Relaxed structures: Fm-3m TiN(100) on P-3m1 CaMg2Bi2(10-11)

9 cells of TiN(100) on 2 of CaMg2Bi2(10-11), with [011] along [2-1-1-3]; the film is strained by +3.9% and −1.9% in the plane and −0.1% along its normal. The learned potential PET-MAD placed the film on the substrate, for up to three pairs of terminations. DFT then relaxed up to 6 Å on each side of the interface, with the rest of the substrate held and the rest of the film rigid, and the same atoms of each slab alone.

The interface (28 Bi, 14 Ca, 28 Mg, 54 N and 54 Ti atoms), relaxed in r2SCAN+rVV10:
178
Lattice="2.367 8.6799 0 -9.4682 0 0 0 0 50.4" pbc="T T F"
Mg -4.74 2.019 7.083
Mg -0.006 2.019 7.083
Bi -7.107 3.544 7.387
Bi -2.373 3.544 7.387
Ca -4.738 5.809 7.946
Ca -0.004 5.809 7.946
Bi -7.106 8.034 8.022
Bi -2.372 8.034 8.022
Mg -7.106 0.822 8.895
Mg -2.372 0.822 8.895
Mg -7.1 3.849 10.312
Mg -2.366 3.849 10.312
Bi -4.736 5.39 11.127
Bi -0.001 5.39 11.127
Ca -7.101 7.703 11.37
Ca -2.366 7.703 11.37
Bi -7.101 1.271 11.779
Bi -2.367 1.271 11.779
Mg -4.734 2.792 12.514
Mg 0 2.792 12.514
Mg -4.734 5.819 13.993
Mg 0 5.819 13.993
Bi -7.101 7.34 14.729
Bi -2.367 7.34 14.729
Ca -7.101 0.934 15.061
Ca -2.367 0.934 15.061
Bi -4.734 3.208 15.392
Bi 0 3.208 15.392
Mg -7.101 4.729 16.128
Mg -2.367 4.729 16.128
Mg -7.101 7.755 17.607
Mg -2.367 7.755 17.607
Bi -7.101 0.596 18.342
Bi -2.367 0.596 18.342
Ca -4.734 2.87 18.674
Ca 0 2.87 18.674
Bi -7.101 5.144 19.006
Bi -2.367 5.144 19.006
Mg -4.734 6.665 19.742
Mg 0 6.665 19.742
Mg -7.101 1.012 21.221
Mg -2.367 1.012 21.221
Bi -4.734 2.533 21.956
Bi 0 2.533 21.956
Ca -7.101 4.807 22.288
Ca -2.367 4.807 22.288
Bi -4.734 7.081 22.62
Bi 0 7.081 22.62
Mg -7.101 8.602 23.355
Mg -2.367 8.602 23.355
Mg -4.734 2.949 24.834
Mg 0 2.949 24.834
Bi -7.101 4.469 25.57
Bi -2.367 4.469 25.57
Ca -4.741 6.733 25.905
Ca 0.016 6.707 25.958
Bi -4.705 0.314 26.175
Bi -0.013 0.301 26.287
Mg -7.109 1.824 26.901
Mg -2.346 1.864 26.961
Mg -7.085 4.918 28.43
Mg -2.364 4.91 28.498
Bi -4.751 6.556 29.213
Ca -2.236 8.544 29.277
Bi 0.031 6.207 29.586
Bi -6.852 2.128 29.743
Bi -2.476 2.26 29.865
Ca 2.316 8.597 29.857
Mg 0.219 3.35 30.471
Mg -4.837 4.122 30.549
N -7.11 8.585 32.523
N 0.707 2.886 32.619
N -5.02 4.689 32.611
N -7.908 5.697 32.748
N -4.218 7.638 32.728
Ti -7.547 0.802 32.793
N -2.919 0.845 32.775
N -5.763 1.8 32.787
Ti -1.088 1.822 32.809
Ti -6.912 3.775 32.817
N -2.126 3.808 32.786
Ti -6.085 6.689 32.811
N -1.371 6.693 32.756
Ti 0.47 7.647 32.83
Ti -3.886 2.678 32.872
Ti -0.354 4.896 32.867
Ti -3.201 5.754 32.859
Ti -2.372 8.555 32.934
N -7.647 0.871 34.806
N -1.07 1.848 34.831
Ti 0.747 2.816 34.813
N -6.874 3.778 34.821
Ti -5.009 4.684 34.829
N -3.189 5.703 34.838
N -6.079 6.667 34.804
N 0.513 7.627 34.828
Ti 2.335 8.636 34.814
Ti -2.894 0.895 34.897
Ti -5.847 1.913 34.87
N -3.962 2.787 34.86
Ti -2.124 3.765 34.869
N -0.285 4.745 34.85
Ti -7.872 5.653 34.859
Ti -1.331 6.642 34.903
Ti -4.254 7.617 34.885
N -2.391 8.589 34.871
Ti -7.647 0.871 36.913
Ti -1.047 1.809 36.921
Ti -3.975 2.818 36.931
Ti -6.864 3.766 36.915
Ti -0.301 4.766 36.93
Ti -3.2 5.717 36.926
Ti -6.077 6.672 36.915
Ti 0.508 7.632 36.922
N -7.119 8.589 36.948
Ti -2.378 8.566 36.942
N -2.913 0.884 36.983
N -5.806 1.835 36.971
N 0.764 2.81 36.951
N -2.126 3.767 36.975
N -5.027 4.737 36.957
N 1.555 5.7 36.967
N -1.339 6.664 36.987
N -4.235 7.631 36.974
N -7.649 0.876 39.033
N -1.074 1.84 39.033
N -3.967 2.805 39.033
N -6.861 3.769 39.033
N -0.285 4.734 39.033
N -3.178 5.698 39.033
N -6.072 6.663 39.033
N 0.504 7.627 39.033
N -2.389 8.591 39.033
Ti -2.917 0.879 39.06
Ti -5.81 1.843 39.06
Ti 0.765 2.808 39.06
Ti -2.128 3.772 39.06
Ti -5.021 4.737 39.06
Ti 1.554 5.701 39.06
Ti -1.339 6.665 39.06
Ti -4.232 7.63 39.06
Ti 2.343 8.594 39.06
Ti -7.651 0.876 41.137
Ti -1.076 1.84 41.137
Ti -3.969 2.805 41.137
Ti -6.862 3.769 41.137
Ti -0.287 4.734 41.137
Ti -3.18 5.698 41.137
Ti -6.073 6.662 41.137
Ti 0.502 7.627 41.137
Ti -2.391 8.591 41.137
N -2.916 0.875 41.157
N -5.809 1.84 41.157
N -8.702 2.804 41.157
N -2.127 3.769 41.157
N -5.02 4.733 41.157
N -7.913 5.697 41.157
N -1.338 6.662 41.157
N -4.231 7.626 41.157
N -7.124 8.591 41.157
Ti -2.916 0.875 43.13
Ti -5.809 1.84 43.13
Ti -8.702 2.804 43.13
Ti -2.127 3.768 43.13
Ti -5.02 4.733 43.13
Ti -7.913 5.697 43.13
Ti -1.338 6.662 43.13
Ti -4.231 7.626 43.13
Ti -7.124 8.591 43.13
N -7.65 0.877 43.305
N -1.075 1.841 43.305
N -3.968 2.806 43.305
N -6.861 3.77 43.305
N -0.286 4.735 43.305
N -3.179 5.699 43.305
N -6.072 6.663 43.305
N 0.504 7.628 43.305
N -2.39 8.592 43.305

The strained slab of Fm-3m TiN(100) alone (54 N and 54 Ti atoms), relaxed in r2SCAN+rVV10:
108
Lattice="2.367 8.6799 0 -9.4682 0 0 0 0 24" pbc="T T F"
N -2.913 0.867 6.698
N -5.806 1.831 6.698
N -8.7 2.796 6.698
N -2.124 3.76 6.698
N -5.017 4.725 6.697
N -7.91 5.689 6.698
N -1.335 6.653 6.698
N -4.228 7.618 6.698
N -7.121 8.582 6.698
Ti -7.648 0.867 6.868
Ti -1.073 1.832 6.868
Ti -3.966 2.796 6.869
Ti -6.858 3.759 6.868
Ti -0.283 4.724 6.869
Ti -3.176 5.688 6.868
Ti -6.069 6.652 6.869
Ti 0.506 7.617 6.868
Ti -2.387 8.582 6.868
N -7.646 0.864 8.837
N -1.073 1.834 8.837
N -3.964 2.793 8.837
N -6.859 3.761 8.837
N -0.282 4.723 8.837
N -3.176 5.689 8.837
N -6.069 6.654 8.837
N 0.507 7.616 8.837
N -2.388 8.584 8.837
Ti -2.91 0.861 8.883
Ti -5.808 1.835 8.883
Ti -8.697 2.791 8.883
Ti -2.125 3.763 8.883
Ti -5.016 4.723 8.883
Ti -7.911 5.69 8.883
Ti -1.336 6.655 8.883
Ti -4.226 7.615 8.883
Ti -7.123 8.586 8.883
Ti -7.649 0.87 10.928
Ti -1.07 1.828 10.928
Ti -3.967 2.799 10.929
Ti -6.857 3.758 10.928
Ti -0.283 4.725 10.929
Ti -3.175 5.688 10.928
Ti -6.067 6.651 10.929
Ti 0.506 7.619 10.928
Ti -2.385 8.58 10.928
N -2.913 0.868 10.98
N -5.805 1.829 10.98
N -8.7 2.796 10.98
N -2.123 3.758 10.98
N -5.017 4.724 10.98
N -7.909 5.688 10.98
N -1.334 6.652 10.98
N -4.228 7.618 10.98
N -7.119 8.58 10.98
N -7.646 0.865 13.041
N -1.07 1.83 13.041
N -3.963 2.794 13.041
N -6.857 3.759 13.041
N -0.281 4.723 13.041
N -3.174 5.688 13.041
N -6.068 6.652 13.041
N 0.508 7.616 13.041
N -2.385 8.581 13.041
Ti -2.913 0.868 13.069
Ti -5.806 1.833 13.069
Ti -8.7 2.797 13.069
Ti -2.124 3.762 13.069
Ti -5.017 4.726 13.069
Ti -7.91 5.69 13.069
Ti -1.335 6.655 13.069
Ti -4.228 7.619 13.069
Ti -7.122 8.584 13.069
Ti -7.647 0.865 15.145
Ti -1.072 1.83 15.145
Ti -3.965 2.794 15.145
Ti -6.858 3.758 15.145
Ti -0.283 4.723 15.145
Ti -3.176 5.687 15.145
Ti -6.07 6.652 15.145
Ti 0.506 7.616 15.145
Ti -2.387 8.581 15.145
N -2.912 0.865 15.166
N -5.805 1.829 15.166
N -8.698 2.793 15.166
N -2.123 3.758 15.166
N -5.016 4.722 15.166
N -7.909 5.687 15.166
N -1.334 6.651 15.166
N -4.227 7.616 15.166
N -7.12 8.58 15.166
Ti -2.912 0.865 17.139
Ti -5.805 1.829 17.139
Ti -8.698 2.793 17.139
Ti -2.123 3.758 17.139
Ti -5.016 4.722 17.139
Ti -7.909 5.687 17.139
Ti -1.334 6.651 17.139
Ti -4.227 7.616 17.139
Ti -7.12 8.58 17.139
N -7.646 0.866 17.313
N -1.071 1.831 17.313
N -3.964 2.795 17.313
N -6.857 3.76 17.313
N -0.282 4.724 17.313
N -3.175 5.688 17.313
N -6.068 6.653 17.313
N 0.507 7.617 17.313
N -2.386 8.582 17.313
